Relaxed structures from a DFT study of Ruddlesden-Popper Sr3Ti2O7 with 2 La for Sr and 2 Na for Sr in 2 formula units; lowest arrangement found, stress-free

They can include metastable forms, forms that only their symmetry keeps from distorting, and reference structures, such as a clean host or a free molecule. Many lattices were held, and may come from another functional. Learned potentials proposed many of the starting structures, and made any amorphous part.

A crystal, started in the Ruddlesden–Popper n = 2 structure (LaNaSrTi2O7), loosely relaxed in PBEsol with the lattice free:
{"group": "P-1", "cell": {"a": 5.42, "b": 5.424, "c": 10.542, "alpha": 75.09, "beta": 89.78, "gamma": 89.99}, "sites": [["La", "2i", 0.2462, 0.7539, 0.5027], ["Na", "2i", 0.2638, 0.5505, 0.881], ["O", "2i", 0.0346, 0.6278, 0.3199], ["O", "2i", 0.037, 0.8596, 0.7059], ["O", "2i", 0.2239, 0.2138, 0.5011], ["O", "2i", 0.259, 0.0854, 0.8844], ["O", "2i", 0.2704, 0.4652, 0.1161], ["O", "2i", 0.4621, 0.0587, 0.3132], ["O", "2i", 0.4749, 0.4409, 0.6671], ["Sr", "2i", 0.2484, 0.9414, 0.1227], ["Ti", "2i", 0.248, 0.3562, 0.2926], ["Ti", "2i", 0.2506, 0.1458, 0.7033]]}

A crystal, started in the Ruddlesden–Popper n = 2 structure (LaNaSrTi2O7), loosely relaxed in PBEsol with the lattice free:
{"group": "C2", "cell": {"a": 20.415, "b": 5.431, "c": 5.403, "beta": 90.14}, "sites": [["La", "2a", 0, 0.5004, 0], ["La", "2b", 0, 0.9886, 0.5], ["Na", "4c", 0.1901, 0.0053, 0.4948], ["O", "2a", 0, 0.9624, 0], ["O", "2b", 0, 0.5341, 0.5], ["O", "4c", 0.086, 0.2157, 0.2777], ["O", "4c", 0.0878, 0.2811, 0.7833], ["O", "4c", 0.0969, 0.7069, 0.2072], ["O", "4c", 0.0989, 0.7821, 0.7129], ["O", "4c", 0.1917, 0.4702, 0.4974], ["O", "4c", 0.1923, 0.0188, 0.0092], ["Sr", "4c", 0.189, 0.4956, 0.9916], ["Ti", "4c", 0.1019, 0.9962, 0.9984], ["Ti", "4c", 0.1033, 0.4965, 0.4964]]}

A crystal, started in the Ruddlesden–Popper n = 2 structure (LaNaSrTi2O7), loosely relaxed in PBEsol with the lattice free:
{"group": "P2_1", "cell": {"a": 5.441, "b": 5.43, "c": 10.508, "beta": 104.89}, "sites": [["La", "2a", 0.2454, 0.9786, 0.997], ["Na", "2a", 0.0685, 0.0049, 0.6191], ["O", "2a", 0.0739, 0.2791, 0.2046], ["O", "2a", 0.0926, 0.4888, 0.6157], ["O", "2a", 0.1298, 0.7829, 0.1986], ["O", "2a", 0.2007, 0.5082, 0.001], ["O", "2a", 0.3966, 0.2299, 0.8332], ["O", "2a", 0.4437, 0.7235, 0.8307], ["O", "2a", 0.4791, 0.5017, 0.3845], ["Sr", "2a", 0.4383, 0.0068, 0.3775], ["Ti", "2a", 0.1482, 0.4948, 0.7925], ["Ti", "2a", 0.3481, 0.4974, 0.2035]]}

A crystal, started in the Ruddlesden–Popper n = 2 structure (LaNaSrTi2O7), loosely relaxed in PBEsol with the lattice free:
{"group": "Cm", "cell": {"a": 5.446, "b": 20.327, "c": 5.419, "beta": 90.04}, "sites": [["La", "2a", 0, 0, 0.5145], ["La", "2a", 0.0084, 0.5, 0.0174], ["Na", "4b", 0.4922, 0.1905, 0.9896], ["O", "2a", 0.0474, 0.5, 0.4766], ["O", "2a", 0.4506, 0.5, 0.0105], ["O", "4b", 0.0395, 0.1917, 0.9933], ["O", "4b", 0.2229, 0.396, 0.2217], ["O", "4b", 0.2239, 0.0868, 0.2768], ["O", "4b", 0.2717, 0.0818, 0.7688], ["O", "4b", 0.2805, 0.4028, 0.7176], ["O", "4b", 0.4689, 0.1925, 0.5154], ["Sr", "4b", 0.0009, 0.1886, 0.4963], ["Ti", "4b", 0.0007, 0.1034, 0.002], ["Ti", "4b", 0.0014, 0.3978, 0.5012]]}

A crystal, started in the Ruddlesden–Popper n = 2 structure (LaNaSrTi2O7), relaxed in PBEsol with the lattice free:
{"group": "Cc", "cell": {"a": 20.498, "b": 5.419, "c": 5.403, "beta": 90.12}, "sites": [["La", "4a", 0.2452, 0.2438, 0.0001], ["Na", "4a", 0.0615, 0.2571, 0.9971], ["O", "4a", 0.0578, 0.2797, 0.4961], ["O", "4a", 0.1549, 0.0191, 0.7696], ["O", "4a", 0.1657, 0.4856, 0.2363], ["O", "4a", 0.2526, 0.2176, 0.4972], ["O", "4a", 0.3392, 0.455, 0.7932], ["O", "4a", 0.3486, 0.0459, 0.202], ["O", "4a", 0.4418, 0.2692, 0.5004], ["Sr", "4a", 0.4409, 0.2514, 0.9893], ["Ti", "4a", 0.1441, 0.2513, 0.4993], ["Ti", "4a", 0.349, 0.2498, 0.4953]]}

A crystal, started in the Ruddlesden–Popper n = 2 structure (LaNaSrTi2O7), relaxed in r2SCAN+rVV10 with the lattice free:
{"group": "Cc", "cell": {"a": 20.537, "b": 5.424, "c": 5.412, "beta": 90.1}, "sites": [["La", "4a", 0.2454, 0.2454, 0.9985], ["Na", "4a", 0.0623, 0.2589, 0.998], ["O", "4a", 0.0575, 0.2788, 0.4955], ["O", "4a", 0.1543, 0.0237, 0.7741], ["O", "4a", 0.164, 0.4807, 0.2311], ["O", "4a", 0.2525, 0.2227, 0.4978], ["O", "4a", 0.3403, 0.4581, 0.79], ["O", "4a", 0.3482, 0.0427, 0.2052], ["O", "4a", 0.4423, 0.2652, 0.4993], ["Sr", "4a", 0.4413, 0.2507, 0.9916], ["Ti", "4a", 0.1435, 0.2509, 0.499], ["Ti", "4a", 0.3496, 0.2496, 0.4958]]}

A crystal, started in the Ruddlesden–Popper n = 2 structure (LaNaSrTi2O7), relaxed in LDA with the lattice free:
{"group": "Cc", "cell": {"a": 20.302, "b": 5.368, "c": 5.352, "beta": 90.08}, "sites": [["La", "4a", 0.2452, 0.2447, 0.0002], ["Na", "4a", 0.061, 0.2604, 0.9963], ["O", "4a", 0.0573, 0.2822, 0.4965], ["O", "4a", 0.1549, 0.0193, 0.7702], ["O", "4a", 0.1653, 0.4857, 0.2366], ["O", "4a", 0.2524, 0.2209, 0.4973], ["O", "4a", 0.3398, 0.4547, 0.7929], ["O", "4a", 0.3483, 0.0462, 0.2011], ["O", "4a", 0.4425, 0.2673, 0.4993], ["Sr", "4a", 0.4411, 0.2514, 0.9902], ["Ti", "4a", 0.1439, 0.2514, 0.4994], ["Ti", "4a", 0.3493, 0.2497, 0.4959]]}
